Relaxed structures: amorphous SiO2/HfO2 with an oxide layer of 75% Ce and 25% Zr

Each slab has the added oxide between SiO2 below and HfO2 above. Learned potentials melted, quenched and relaxed it. DFT then relaxed only its middle, for up to 12 steps.

A slab (Ce6Hf24O112Si24Zr2), relaxed in r2SCAN:
168
Lattice="10.5 0 0 0 10.5 0 0 0 29" pbc="T T F"
O 7.792 6.409 5.136
O 9.318 0.576 5.249
O 5.131 6.697 5.244
O 4.4 3.028 5.326
O 6.5 4.325 5.289
O 0.735 9.336 5.273
O 9.634 3.344 5.42
O 1.735 3.892 5.511
O 2.828 7.731 5.533
O 7.236 1.981 5.574
O 10.344 5.91 5.627
Si 6.416 5.857 5.71
Si 8.843 1.992 5.91
Si 5.953 2.95 5.891
O 9.013 8.357 5.889
Si 0.259 4.372 6.03
Si 9.833 9.723 5.986
Si 9.035 6.769 6.091
Si 2.049 9.017 6.131
Si 3.193 3.701 6.239
O 2.794 10.474 6.238
Si 3.943 6.858 6.346
O 3.531 5.275 6.72
O 6.294 5.914 7.34
O 3.059 2.506 7.361
O 9.304 1.963 7.479
O 5.747 2.725 7.48
Si 2.815 0.906 7.591
O 4.352 7.884 7.583
O 1.593 8.544 7.613
O 9.842 10.011 7.586
O 0.318 4.396 7.658
O 8.743 6.346 7.664
Si 10.226 0.905 8.313
O 1.346 0.961 8.282
Si 7.461 5.685 8.442
O 3.918 0.04 8.476
O 7.516 4.09 8.759
Si 4.178 8.941 8.823
Si 6.085 3.282 8.967
Si 0.82 4.922 9.117
O 1.026 6.528 9.113
Si 1.457 8.065 9.161
O 4.897 4.327 9.285
O 2.245 4.286 9.569
O 5.599 8.848 9.557
O 2.943 8.396 9.746
O 9.697 0.769 9.842
O 7.187 6.58 9.772
O 8.182 9.026 9.809
O 10.161 4.423 10.105
O 0.349 8.865 10.069
O 6.221 2.268 10.232
Si 6.875 8.148 10.208
Si 3.662 4.214 10.339
Si 9.506 9.717 10.411
O 3.798 2.762 11.059
O 3.931 5.46 11.327
Si 5.188 2.023 11.562
Ce 9.445 3.108 11.618
O 6.676 7.97 11.789
O 5.06 0.469 11.905
O 9.358 9.877 11.991
O 1.847 6.801 12.09
O 7.805 4.479 12.363
Si 3.3 6.267 12.587
Hf 7.702 6.448 12.645
O 0.467 1.885 12.683
O 8.187 1.642 12.875
O 5.652 2.851 12.896
O 10.402 4.472 12.943
O 9.394 7.257 12.928
O 4.179 7.485 13.133
Zr 0.724 7.997 13.141
O 1.559 9.879 13.124
Si 8.598 0.122 13.28
Ce 5.24 9.475 13.567
Si 0.803 0.671 13.709
O 3.116 5.051 13.737
O 7.411 9.735 13.825
O 9.866 0.083 14.33
O 6.822 6.119 14.325
Ce 7.001 3.515 14.366
Ce 0.582 3.755 14.693
O 1.206 7.14 14.806
O 1.483 1.496 14.953
O 5.03 0.34 15.11
O 8.945 3.187 15.213
Si 3.616 4.909 15.284
O 5.076 4.3 15.643
O 5.617 8.442 15.678
O 3.791 6.425 15.87
O 2.213 9.478 15.927
O 2.481 4.047 16.025
Hf 5.984 6.547 16.132
O 0.139 4.834 16.503
Hf 2.11 7.622 16.483
O 7.218 4.799 16.559
Hf 1.814 0.656 16.792
Zr 5.13 10.035 16.959
O 3.718 1.103 17.233
O 7.459 7.398 17.383
O 10.454 0.1 17.454
O 0.314 7.807 17.502
O 7.12 10.299 17.484
O 7.079 2.435 17.631
O 0.603 2.478 17.586
Ce 8.987 3.897 17.57
Ce 8.932 9.17 17.581
O 3.8 8.501 17.721
Hf 5.781 3.964 18.034
Hf 1.78 4.113 18.06
O 3.787 3.544 18.249
O 5.284 6.01 18.182
O 2.313 6.138 18.192
O 1.998 0.498 18.988
O 0.098 4.96 19.02
O 5.284 0.326 19.109
O 7.416 4.839 19.077
Hf 7.147 1.175 19.231
Hf 3.709 1.672 19.237
Hf 3.818 7.242 19.2
Hf 0.102 1.256 19.298
Hf 7.152 6.749 19.282
Hf 0.427 6.858 19.285
O 8.897 0.027 19.433
O 9.031 2.595 19.608
O 9.016 7.69 19.604
O 5.635 2.777 19.775
O 1.923 2.911 19.803
O 5.607 7.962 19.828
O 2.023 7.992 19.86
O 0.272 1.532 21.427
O 3.769 1.533 21.426
O 7.27 1.534 21.428
O 0.272 6.784 21.418
O 3.772 6.785 21.418
O 7.274 6.784 21.42
O 0.272 4.059 21.616
O 3.769 4.059 21.613
O 7.271 4.061 21.616
O 0.271 9.311 21.616
O 3.777 9.312 21.615
O 7.275 9.313 21.613
Hf 2.02 2.942 21.909
Hf 5.519 2.945 21.906
Hf 9.02 2.944 21.907
Hf 2.024 8.196 21.899
Hf 5.525 8.196 21.899
Hf 9.022 8.195 21.902
Hf 0.272 0.279 23.01
Hf 3.774 0.279 23.009
Hf 7.274 0.28 23.01
Hf 0.273 5.532 23.004
Hf 3.771 5.532 23.002
Hf 7.272 5.532 23.004
O 2.02 1.572 23.384
O 5.517 1.576 23.382
O 9.024 1.575 23.382
O 2.022 4.382 23.433
O 5.52 4.386 23.428
O 9.021 4.384 23.431
O 2.021 6.824 23.371
O 5.522 6.827 23.373
O 9.025 6.825 23.376
O 2.025 9.63 23.429
O 5.527 9.633 23.431
O 9.02 9.631 23.434

A slab (Ce6Hf24O112Si24Zr2), relaxed in r2SCAN:
168
Lattice="10.5 0 0 0 10.5 0 0 0 30" pbc="T T F"
O 3.676 7.601 5.455
O 3.082 10.198 5.588
O 2.661 4.949 5.745
O 5.307 5.463 5.67
O 2.122 2.226 5.751
O 0.123 4.007 5.946
O 5.762 9.239 5.961
Si 3.829 6.07 6.052
Si 4.127 9.036 6.134
O 0.396 0.261 6.179
O 7.866 4.524 6.204
O 7.292 7.121 6.195
Si 1.979 0.696 6.327
O 8.884 2.026 6.304
Si 1.704 3.715 6.308
O 8.358 9.813 6.258
Si 9.169 3.607 6.629
Si 6.698 5.622 6.551
Si 7.172 8.71 6.627
Si 9.377 0.523 6.757
O 3.804 6.419 7.635
O 4.008 9.13 7.75
O 2.336 0.606 7.922
O 1.901 3.538 7.91
O 6.119 5.39 8.102
O 9.402 3.874 8.214
O 7.287 8.563 8.261
O 9.405 0.626 8.384
O 8.967 6.445 8.498
Si 3.455 10.267 8.746
Si 4.685 5.792 8.826
Si 9.754 5.168 9.119
O 0.86 5.498 9.171
Si 8.414 7.812 9.172
O 4.608 0.813 9.268
Si 2.007 4.333 9.279
O 3.568 4.706 9.439
O 9.665 8.813 9.424
Si 9.629 10.386 9.784
O 2.768 9.504 9.971
O 5.028 6.68 10.127
O 1.411 3.396 10.481
O 9.209 4.743 10.52
O 0.417 0.325 10.656
O 8.37 0.274 10.707
O 7.991 7.38 10.72
Si 4.831 1.156 10.862
O 6.309 1.695 11.146
O 3.917 2.38 11.411
Si 3.266 9.282 11.489
O 4.554 10.271 11.684
Si 7.709 1.27 11.77
O 4.902 4.88 11.802
Si 4.73 6.55 11.825
O 3.516 7.733 11.765
O 8.527 2.662 12.042
Si 8.954 4.209 11.966
Si 1.306 3.349 12.081
Si 0.843 0.32 12.221
Si 7.693 6.929 12.273
Si 4.157 3.624 12.465
O 6.099 7.193 12.489
O 2.092 9.84 12.461
O 1.199 1.855 12.639
O 7.949 5.285 12.577
O 2.578 4.171 12.652
O 10.474 4.183 12.69
O 7.626 0.504 13.183
O 10.158 10.365 13.195
O 8.393 7.601 13.523
O 4.087 6.377 13.569
O 4.779 3.103 13.841
Si 8.905 0.181 14.148
O 0.497 7.537 14.051
Ce 1.945 6.178 14.194
O 9.123 1.496 15.113
O 1.585 3.896 15.068
Ce 5.358 7.062 15.219
Ce 10.025 3.627 15.293
O 8.602 9.555 15.26
Hf 9.403 7.359 15.376
O 8.612 5.267 15.669
O 6.093 0.774 15.938
O 0.439 5.828 15.904
Ce 5.225 2.85 15.97
O 5.807 5.038 15.988
O 3.176 6.051 16.072
O 7.321 7.301 16.425
O 4.361 8.388 16.422
Ce 7.791 0.473 16.886
O 10.245 8.233 16.927
O 7.177 2.934 17.036
Zr 1.93 4.771 17.011
O 3.444 3.22 17.128
Zr 7.358 5.373 17.238
O 0.18 3.389 17.262
O 1.67 6.543 18.442
Ce 3.674 7.98 18.412
O 5.766 6.594 18.528
O 8.466 9.561 18.64
O 5.356 1.545 18.749
O 8.873 1.657 18.787
O 8.427 4.346 18.783
O 8.759 6.852 18.768
Hf 0.147 7.949 18.809
O 1.83 9.215 18.752
O 5.509 9.289 18.794
O 1.869 1.548 18.875
O 5.411 4.055 18.877
O 1.917 4.065 19.018
Hf 0.199 2.67 19.195
Hf 3.638 2.718 19.192
Hf 7.045 2.77 19.234
Hf 7.111 8.03 19.2
O 3.639 6.523 20.224
Hf 1.881 0.04 20.32
Hf 5.31 0.098 20.35
Hf 8.855 0.151 20.368
Hf 5.376 5.42 20.359
Hf 1.878 5.518 20.392
Hf 8.842 5.495 20.407
O 0.132 6.54 20.487
O 0.103 1.213 20.633
O 7.089 1.242 20.593
O 3.616 1.25 20.611
O 10.478 9.206 20.623
O 10.478 3.991 20.745
O 7.084 6.576 20.7
O 3.61 9.261 20.747
O 3.657 4.02 20.83
O 7.08 4.002 20.873
O 7.121 9.229 20.85
O 1.838 5.131 22.475
O 5.34 5.134 22.477
O 8.829 5.132 22.478
O 1.836 10.379 22.47
O 5.336 10.382 22.465
O 8.827 10.381 22.467
O 1.84 2.602 22.663
O 5.337 2.605 22.669
O 8.835 2.605 22.666
O 1.839 7.852 22.666
O 5.342 7.851 22.669
O 8.838 7.851 22.666
Hf 0.088 3.719 22.955
Hf 3.589 3.718 22.957
Hf 7.086 3.722 22.96
Hf 0.088 8.967 22.952
Hf 3.591 8.966 22.95
Hf 7.088 8.968 22.95
Hf 1.838 1.129 24.053
Hf 5.337 1.128 24.053
Hf 8.834 1.131 24.052
Hf 1.839 6.381 24.058
Hf 5.34 6.381 24.063
Hf 8.838 6.382 24.062
O 0.089 5.085 24.43
O 3.589 5.084 24.432
O 7.085 5.085 24.44
O 0.081 10.334 24.423
O 3.59 10.332 24.423
O 7.083 10.335 24.424
O 0.089 2.275 24.476
O 3.586 2.274 24.483
O 7.086 2.277 24.483
O 0.089 7.527 24.481
O 3.589 7.526 24.48
O 7.091 7.53 24.485

A slab (Ce6Hf24O112Si24Zr2), relaxed in r2SCAN:
168
Lattice="10.5 0 0 0 10.5 0 0 0 30" pbc="T T F"
O 2.317 4.683 5.476
O 10.159 4.002 5.639
O 4.77 3.497 5.67
O 4.715 6.122 5.747
O 7.372 3.883 6.028
Si 3.841 4.795 6.069
O 1.594 2.268 6.25
Si 1.159 3.825 6.265
O 6.919 7.622 6.28
O 6.469 1.469 6.502
O 2.811 0.039 6.622
Si 6.066 3.047 6.553
Si 8.874 3.632 6.59
O 8.157 9.908 6.623
Si 5.41 7.195 6.757
O 4.389 8.449 6.825
O 8.982 2.022 6.884
O 9.612 7.793 7.037
Si 7.846 0.887 7.179
Si 8.081 8.376 7.164
Si 2.26 1.358 7.399
Si 3.17 9.232 7.516
O 3.602 4.779 7.668
O 1.856 8.238 7.682
O 1.033 4.197 7.851
O 8.996 4.578 7.913
O 5.712 3.369 8.125
O 3.384 2.216 8.211
Si 0.318 7.854 8.158
O 5.585 6.609 8.272
O 1.217 0.791 8.501
Si 4.162 3.597 8.61
O 7.567 8.204 8.724
O 7.768 0.681 8.765
Si 10.361 4.846 8.765
O 0.245 6.421 8.931
O 3.718 9.927 8.892
O 10.392 9.069 9.134
Si 6.43 7.34 9.468
Si 0.41 0.048 9.653
O 5.455 8.391 10.149
O 4.22 3.914 10.168
Si 8.13 0.652 10.328
O 9.72 0.939 10.267
O 10.159 4.385 10.323
Si 4.288 9.453 10.339
O 7.042 6.416 10.659
O 1.455 10.484 10.852
O 7.173 1.761 11.011
O 4.813 0.207 11.198
O 3.165 8.603 11.183
Ce 5.958 4.356 11.311
O 7.889 9.805 11.271
Si 9.782 4.655 11.889
Si 2.011 9.459 11.93
O 8.307 4.001 12.214
O 4.788 5.608 12.399
O 9.75 6.211 12.388
Zr 8.003 7.888 12.52
O 0.797 8.553 12.48
Ce 6.326 0.495 12.672
O 0.21 3.729 12.85
O 6.172 8.603 12.912
O 2.733 10.38 13.021
O 6.156 3.12 13.144
O 2.44 2.539 13.434
O 8.11 1.492 13.539
Si 7.762 3.053 13.473
O 7.223 6.366 13.826
Ce 4.922 7.071 13.889
O 2.915 7.727 13.94
Si 2.837 1.097 14.03
Si 1.366 3.636 13.979
Ce 0.963 7.094 13.961
O 8.768 8.784 14.053
O 1.865 5.157 14.181
O 4.407 1.062 14.522
O 8.177 3.729 14.899
O 6.426 10.283 15.123
O 1.906 0.684 15.278
O 0.864 3.087 15.461
Si 5.09 0.337 15.829
O 5.106 5.833 15.83
Ce 7.479 5.83 15.897
O 6.524 7.911 16.038
Zr 8.113 9.451 15.97
O 3.417 3.109 16.064
O 1.351 8.037 16.149
O 9.263 7.451 16.27
O 8.711 0.814 16.382
O 4.065 9.676 16.42
Si 1.952 2.76 16.647
Hf 8.131 2.656 16.743
Hf 2.037 9.927 16.794
O 6.497 3.904 16.863
O 5.545 1.282 17.058
Hf 4.594 4.309 17.113
Si 0.078 7.742 17.166
O 9.381 4.103 17.314
O 1.956 1.442 17.675
O -0.001 9.306 17.72
O 1.8 3.875 17.853
Ce 5.488 7.926 17.944
O 7.458 9.304 17.993
O 7.106 6.396 18.196
O 0.351 6.59 18.241
O 4.217 5.844 18.416
O 7.57 2.357 18.717
Hf 0.129 4.646 18.717
O 2.36 9.479 18.681
O 4.302 3.132 18.888
Hf 5.508 1.454 19.079
O 5.266 9.797 19.198
O 0.18 2.729 19.58
Hf 2.319 2.424 19.7
Hf 0.322 9.505 19.803
O 9.217 8.259 20.013
Hf 7.67 9.562 19.986
O 9.289 0.412 20.075
O 9.058 4.615 20.098
Hf 7.69 6.113 20.077
O 3.86 1.072 20.193
O 4.135 7.599 20.232
Hf 8.806 2.359 20.252
Hf 3.42 9.518 20.316
O 2.19 4.457 20.401
Hf 3.999 5.653 20.373
O 6.132 4.912 20.538
O 1.442 0.669 20.594
O 6.801 0.955 20.636
O 6.713 7.858 20.606
O 1.522 8.225 20.699
O 2.714 2.673 22.243
O 7.965 2.67 22.246
O 2.709 6.18 22.241
O 7.961 6.169 22.245
O 2.716 9.671 22.238
O 7.967 9.664 22.246
O 0.189 2.673 22.434
O 5.441 2.671 22.44
O 0.185 6.173 22.434
O 5.436 6.171 22.437
O 0.19 9.672 22.433
O 5.441 9.671 22.439
Hf 1.306 0.922 22.724
Hf 6.556 0.92 22.732
Hf 1.303 4.425 22.725
Hf 6.553 4.423 22.731
Hf 1.305 7.923 22.723
Hf 6.555 7.921 22.73
Hf 3.969 2.67 23.827
Hf 9.221 2.67 23.827
Hf 3.966 6.173 23.825
Hf 9.219 6.171 23.827
Hf 3.969 9.67 23.824
Hf 9.224 9.668 23.826
O 2.678 0.923 24.195
O 7.93 0.923 24.201
O 10.37 0.92 24.247
O 2.674 4.427 24.196
O 7.928 4.423 24.2
O 10.368 4.422 24.25
O 2.676 7.927 24.196
O 7.928 7.92 24.203
O 10.37 7.921 24.25
O 5.118 0.92 24.253
O 5.114 4.422 24.253
O 5.117 7.919 24.252

A slab (Ce6Hf24O112Si24Zr2), relaxed in r2SCAN:
168
Lattice="10.5 0 0 0 10.5 0 0 0 30" pbc="T T F"
O 1.498 8.148 5.396
O 4.139 8.991 5.525
O 9.318 9.075 5.497
O 3.448 6.298 5.815
O 6.758 9.815 5.765
Si 2.994 7.885 5.998
Si 0.307 8.926 6.187
O 0.81 10.486 6.29
Si 8.231 9.89 6.423
Si 5.265 9.789 6.451
O 5.073 0.924 6.626
O 8.931 0.849 6.815
O 4.364 3.748 6.856
O 0.397 2.699 7.068
Si 3.603 5.219 7.076
Si 0.012 1.104 7.178
Si 4.455 2.186 7.463
O 2.082 4.79 7.507
O 2.825 8.132 7.606
O 10.45 8.149 7.605
O 2.952 1.601 7.661
O 5.263 8.869 7.829
O 8.076 9.159 7.856
Si 1.056 3.74 8.176
O 4.382 6.175 8.184
O 8.307 6.559 8.276
Si 9.045 8.014 8.434
Si 4.171 7.804 8.465
O 0.596 0.721 8.676
O 5.297 2.321 8.862
Si 2.056 1.378 8.994
O 6.665 4.502 8.977
O 10.365 4.466 8.983
O 1.796 2.931 9.397
Si 7.553 5.763 9.484
Si 5.964 3.345 9.901
O 4.09 8.133 10.014
O 9.369 8.386 9.976
O 2.761 0.565 10.178
O 6.686 6.856 10.307
O 8.769 0.546 10.354
Si 9.958 4.402 10.563
O 8.564 5.204 10.598
O 7.075 2.55 10.75
O 4.809 3.885 10.924
Si 8.855 9.562 10.965
O 9.672 2.897 11.097
Si 8.435 1.862 11.267
O 0.479 5.181 11.53
O 7.364 9.154 11.461
Si 3.992 8.105 11.623
Si 6.857 7.631 11.717
Si 3.001 0.517 11.78
O 2.873 7.025 11.997
O 3.715 9.618 12.131
O 3.929 1.746 12.233
O 9.872 9.531 12.221
Si 4.317 3.329 12.388
O 5.379 7.679 12.355
O 1.577 0.531 12.578
O 7.939 6.954 12.717
O 8.276 1.333 12.786
O 3.019 4.042 13.087
Ce 1.194 6.44 13.057
Si 0.587 9.91 13.221
O 5.619 3.501 13.357
O 1.322 8.559 13.618
Si 8.184 7.245 14.316
Zr 8.065 0.313 14.471
O 10.383 0.066 14.561
O 7.873 8.829 14.565
O 9.757 6.927 14.706
O 0.56 4.428 14.81
O 6.309 0.96 14.963
Zr 2.638 3.941 15.1
Ce 6.51 4.11 15.139
O 7.242 6.169 15.081
O 8.593 3.164 15.187
O 4.366 5.103 15.161
O 2.14 6.371 15.178
O 3.652 2.32 15.56
Si 10.04 3.572 15.766
O 0.523 2.331 16.192
Ce 4.716 0.708 16.417
Hf 0.526 0.354 16.479
O 8.716 0.733 16.545
Ce 0.54 6.58 16.526
Ce 4.099 6.347 16.807
O 2.418 10.349 16.781
O 9.792 4.576 17.067
O 2.555 4.659 17.118
O 5.879 4.957 17.143
O 10.275 8.952 17.149
O 5.886 9.626 17.157
O 6.392 2.259 17.323
Si 7.779 1.492 17.612
O 2.229 7.476 17.6
O 8.548 2.515 18.602
O 0.51 0.405 18.693
O 7.631 0.309 18.827
O 4.147 2.873 18.828
O 4.482 7.997 18.763
Ce 2.444 9.291 18.844
O 4.335 0.163 18.938
Hf 5.848 4.091 18.927
O 0.761 5.556 18.944
Hf 9.439 9.463 18.895
O 0.804 2.999 18.987
O 4.222 5.417 18.99
O 7.74 5.079 19.106
Hf 2.504 4.085 19.154
Hf 9.642 4.212 19.154
O 7.91 8.144 19.189
Hf 6.002 9.321 19.189
O 0.211 8.328 19.797
Hf 4.28 1.511 20.425
Hf 0.786 1.562 20.447
O 6.17 2.59 20.364
Hf 7.596 6.553 20.471
Hf 4.303 6.781 20.487
Hf 7.914 1.58 20.555
Hf 0.934 6.69 20.564
O 2.611 7.868 20.61
O 2.546 2.635 20.722
O 2.423 0.143 20.818
O 9.456 0.12 20.836
O 9.531 2.812 20.836
O 5.996 7.857 20.755
O 6.038 0.092 20.922
O 2.526 5.318 20.915
O 5.946 5.309 20.877
O 9.522 5.67 20.882
O 4.246 1.248 22.581
O 0.761 1.256 22.587
O 7.766 1.25 22.587
O 0.762 6.505 22.582
O 4.262 6.501 22.585
O 7.744 6.504 22.587
O 0.756 3.982 22.784
O 4.255 3.972 22.768
O 7.751 3.978 22.774
O 0.761 9.228 22.774
O 4.259 9.224 22.776
O 7.762 9.228 22.784
Hf 2.509 5.095 23.065
Hf 6.001 5.097 23.069
Hf 9.503 5.093 23.067
Hf 2.51 10.346 23.067
Hf 6.009 10.339 23.066
Hf 9.513 10.347 23.073
Hf 0.757 2.509 24.171
Hf 4.253 2.508 24.163
Hf 7.754 2.511 24.165
Hf 0.761 7.761 24.165
Hf 4.258 7.758 24.169
Hf 7.757 7.757 24.171
O 2.505 1.217 24.543
O 6.003 1.217 24.529
O 9.511 1.219 24.544
O 2.51 6.468 24.537
O 6.003 6.465 24.547
O 9.506 6.468 24.533
O 2.51 3.66 24.593
O 6.001 3.658 24.593
O 9.499 3.658 24.593
O 2.508 8.91 24.595
O 6.008 8.908 24.596
O 9.513 8.908 24.596

A slab (Ce6Hf24O112Si24Zr2), relaxed in r2SCAN:
168
Lattice="10.5 0 0 0 10.5 0 0 0 30" pbc="T T F"
O 9.98 6.447 5.44
O 8.835 9.25 5.461
O 1.002 4.284 5.786
O 8.344 1.584 5.868
Si 9.176 7.733 6.079
O 4.013 0.08 6.242
O 3.7 4.014 6.204
O 8.813 4.104 6.182
O 5.351 8.254 6.235
O 2.123 1.965 6.307
Si 10.143 5.045 6.281
O 7.734 7.048 6.271
Si 8.335 0.041 6.39
O 6.27 3.27 6.452
Si 2.203 3.553 6.612
Si 7.845 2.907 6.703
O 1.362 9.98 6.666
O 6.756 10.362 6.729
O 5.545 5.747 6.822
Si 2.582 0.539 6.894
Si 5.262 9.753 6.858
Si 5.084 4.227 7.02
Si 6.294 7.138 6.952
O 10.095 8.07 7.375
O 9.394 0.018 7.645
Si 0.196 9.522 7.731
O 10.331 5.324 7.883
O 1.98 3.914 8.2
O 7.871 2.614 8.318
O 4.989 9.603 8.445
O 2.798 0.661 8.494
O 6.611 7.559 8.499
O 4.756 4.007 8.59
Si 0.583 4.335 8.93
O 10.26 2.956 9.102
O 0.914 9.46 9.18
Si 5.731 8.548 9.437
Si 8.744 2.982 9.647
Si 1.896 0.112 9.791
Si 4.083 3.871 10.031
O 8.414 4.503 10.158
O 3.265 5.233 10.238
O 0.726 5.145 10.319
O 4.567 7.849 10.303
O 3.463 2.471 10.512
O 8.8 7.246 10.465
O 6.822 9.121 10.48
O 9.328 9.898 10.579
O 0.863 1.005 10.703
O 2.894 9.854 10.833
O 8.778 1.916 10.856
Si 8.332 8.722 10.976
Si 2.014 5.733 11.104
Si 8.395 5.813 11.128
O 2.109 7.339 11.121
Si 9.851 0.755 11.327
O 5.168 3.962 11.288
Si 3.362 8.355 11.26
O 6.823 6.024 11.543
O 5.567 0.531 12.213
Zr 4.331 2.001 12.337
Si 6.049 4.849 12.334
O 9.241 5.588 12.484
O 2.111 5.136 12.596
O 8.177 8.777 12.581
O 3.888 8.458 12.797
O 9.799 0.563 12.94
O 6.984 3.696 12.953
O 2.804 1.217 13.135
O 0.717 8.595 13.442
Ce 6.093 9.386 13.4
O 5.249 5.41 13.613
O 0.563 3.258 13.765
Si 1.382 4.619 13.959
Ce 2.255 9.825 14.042
Si 9.288 5.812 14.104
Hf 9.521 9.301 14.185
O 5.031 2.462 14.423
O 0.367 5.78 14.487
O 8.643 7.237 14.512
O 7.592 9.991 14.848
Hf 6.641 3.819 14.928
O 8.501 4.667 14.934
O 4.391 10.39 14.885
O 2.589 4.513 15.037
O 5.846 7.937 15.134
O 0.495 0.04 15.305
Ce 9.933 2.215 15.261
Ce 4.032 6.436 15.294
Si 4.4 1.433 15.527
O 7.617 2.258 15.64
O 3.116 8.353 15.701
O 2.981 1.929 16.062
O 5.454 4.846 16.252
Hf 7.636 7.896 16.27
O 9.448 8.781 16.256
O 5.347 0.985 16.747
O 0.47 3.282 16.716
Hf 4.724 9.226 16.866
Hf 2.406 3.658 16.994
Zr 7.389 0.799 17.126
O 9.423 1.098 17.182
O 2.909 5.692 17.232
O 6.739 9.339 17.363
O 7.677 6.44 17.53
O 4.898 7.27 17.458
Hf 0.25 9.875 17.469
Hf 5.018 5.401 18.229
O 4.064 3.495 18.296
O 1.293 0.892 18.417
O 1.421 8.438 18.391
O 7.005 1.921 18.612
O 4.007 9.784 18.557
Hf 1.839 6.403 18.924
O 10.334 6.459 18.866
O 9.48 9.542 18.918
O 1.6 4.156 19.008
Hf 8.462 5.893 19.244
O 8.913 3.983 19.432
Ce 10.427 2.345 19.459
O 6.501 4.933 19.516
O 3.687 5.605 19.811
Ce 2.781 10.386 20.1
Hf 7.022 3.02 20.192
Hf 3.331 3.594 20.236
Hf 10.361 8.335 20.225
O 8.65 1.902 20.744
O 1.914 2.134 20.665
O 5.035 2.458 20.675
O 1.578 7.224 20.723
O 8.644 7.253 20.694
O 1.013 9.996 20.701
O 3.348 3.387 22.367
O 6.853 3.392 22.369
O 10.35 3.388 22.363
O 3.364 8.641 22.374
O 6.859 8.642 22.379
O 10.355 8.638 22.376
O 3.355 0.865 22.564
O 6.855 0.868 22.57
O 10.355 0.864 22.558
O 3.355 6.117 22.561
O 6.854 6.118 22.569
O 10.355 6.117 22.562
Hf 1.604 1.982 22.848
Hf 5.104 1.983 22.855
Hf 8.606 1.983 22.852
Hf 1.605 7.233 22.857
Hf 5.106 7.234 22.861
Hf 8.606 7.237 22.862
Hf 3.351 4.647 23.948
Hf 10.352 4.646 23.946
Hf 6.853 4.648 23.953
Hf 3.356 9.899 23.956
Hf 6.856 9.9 23.96
Hf 10.357 9.901 23.954
O 1.601 3.358 24.317
O 5.102 3.357 24.322
O 8.604 3.359 24.32
O 1.608 8.608 24.325
O 5.107 8.611 24.33
O 8.607 8.61 24.334
O 1.603 0.551 24.379
O 5.103 0.55 24.384
O 8.61 0.551 24.381
O 1.603 5.797 24.377
O 5.1 5.797 24.384
O 8.605 5.798 24.381
